Relaxed crystal structures

CsInSiO4 (Imm2), relaxed in r2SCAN+rVV10:
{"group": "Imm2", "cell": {"a": 5.739, "b": 9.439, "c": 9.439}, "sites": [["Cs", "2a", 0, 0, 0], ["Cs", "2b", 0, 0.5, 0.1687], ["In", "4d", 0, 0.1874, 0.4385], ["Si", "4d", 0, 0.3363, 0.7539], ["O", "2a", 0, 0, 0.5387], ["O", "2b", 0, 0.5, 0.8179], ["O", "4d", 0, 0.3464, 0.5833], ["O", "8e", 0.2291, 0.2539, 0.8117]]}

LiInSiO4 (Pnma), relaxed in r2SCAN+rVV10:
{"group": "Pnma", "cell": {"a": 10.455, "b": 6.051, "c": 4.829}, "sites": [["Li", "4a", 0, 0, 0], ["In", "4c", 0.2751, 0.25, 0.9756], ["Si", "4c", 0.0873, 0.25, 0.4209], ["O", "4c", 0.0958, 0.25, 0.753], ["O", "4c", 0.4446, 0.25, 0.2107], ["O", "8d", 0.1622, 0.0408, 0.2687]]}

LiInGeO4 (Pnma), relaxed in r2SCAN+rVV10:
{"group": "Pnma", "cell": {"a": 10.697, "b": 6.062, "c": 4.98}, "sites": [["Li", "4a", 0, 0, 0], ["In", "4c", 0.2715, 0.25, 0.9897], ["Ge", "4c", 0.0856, 0.25, 0.438], ["O", "4c", 0.0926, 0.25, 0.7841], ["O", "4c", 0.4389, 0.25, 0.215], ["O", "8d", 0.1652, 0.0308, 0.2696]]}

LiGaGeO4 (P4122), relaxed in r2SCAN+rVV10:
{"group": "P4_122", "cell": {"a": 5.744, "c": 8.015}, "sites": [["Li", "4a", 0, 0.2232, 0], ["Ge", "4b", 0.5, 0.2296, 0], ["Ga", "4c", 0.2545, 0.2545, 0.375], ["O", "8d", 0.9835, 0.2656, 0.2563], ["O", "8d", 0.5189, 0.2677, 0.2352]]}

LiGaSnO4 (P4122), relaxed in r2SCAN+rVV10:
{"group": "P4_122", "cell": {"a": 5.968, "c": 8.404}, "sites": [["Li", "4a", 0, 0.1983, 0], ["Sn", "4b", 0.5, 0.2203, 0], ["Ga", "4c", 0.2566, 0.2566, 0.375], ["O", "8d", 1.0065, 0.2539, 0.2485], ["O", "8d", 0.5167, 0.2605, 0.2443]]}

LiGaSnO4 (P4122), relaxed in r2SCAN+rVV10:
{"group": "P4_122", "cell": {"a": 6.031, "c": 8.508}, "sites": [["Ga", "4a", 0, 0.2317, 0], ["Sn", "4b", 0.5, 0.2332, 0], ["Li", "4c", 0.2507, 0.2507, 0.375], ["O", "8d", 0.9874, 0.242, 0.2341], ["O", "8d", 0.5322, 0.2436, 0.2431]]}

LiInGeO4 (P4122), relaxed in r2SCAN+rVV10:
{"group": "P4_122", "cell": {"a": 5.988, "c": 8.382}, "sites": [["Li", "4a", 0, 0.1961, 0], ["In", "4b", 0.5, 0.2211, 0], ["Ge", "4c", 0.2551, 0.2551, 0.375], ["O", "8d", 0.021, 0.2462, 0.2486], ["O", "8d", 0.5036, 0.253, 0.2554]]}

NaInGeO4 (Pnma), relaxed in r2SCAN+rVV10:
{"group": "Pnma", "cell": {"a": 10.892, "b": 6.237, "c": 5.186}, "sites": [["Na", "4a", 0, 0, 0], ["In", "4c", 0.276, 0.25, 0.9943], ["Ge", "4c", 0.0984, 0.25, 0.4474], ["O", "4c", 0.1084, 0.25, 0.7788], ["O", "4c", 0.4486, 0.25, 0.1747], ["O", "8d", 0.1758, 0.0382, 0.2821]]}

NaInSnO4 (Pnma), relaxed in r2SCAN+rVV10:
{"group": "Pnma", "cell": {"a": 9.644, "b": 3.174, "c": 11.23}, "sites": [["Na", "4c", 0.7618, 0.25, 0.6448], ["In", "4c", 0.4154, 0.25, 0.1023], ["Sn", "4c", 0.4409, 0.25, 0.617], ["O", "4c", 0.1895, 0.25, 0.1583], ["O", "4c", 0.1235, 0.25, 0.4776], ["O", "4c", 0.5388, 0.25, 0.7747], ["O", "4c", 0.4211, 0.25, 0.4325]]}
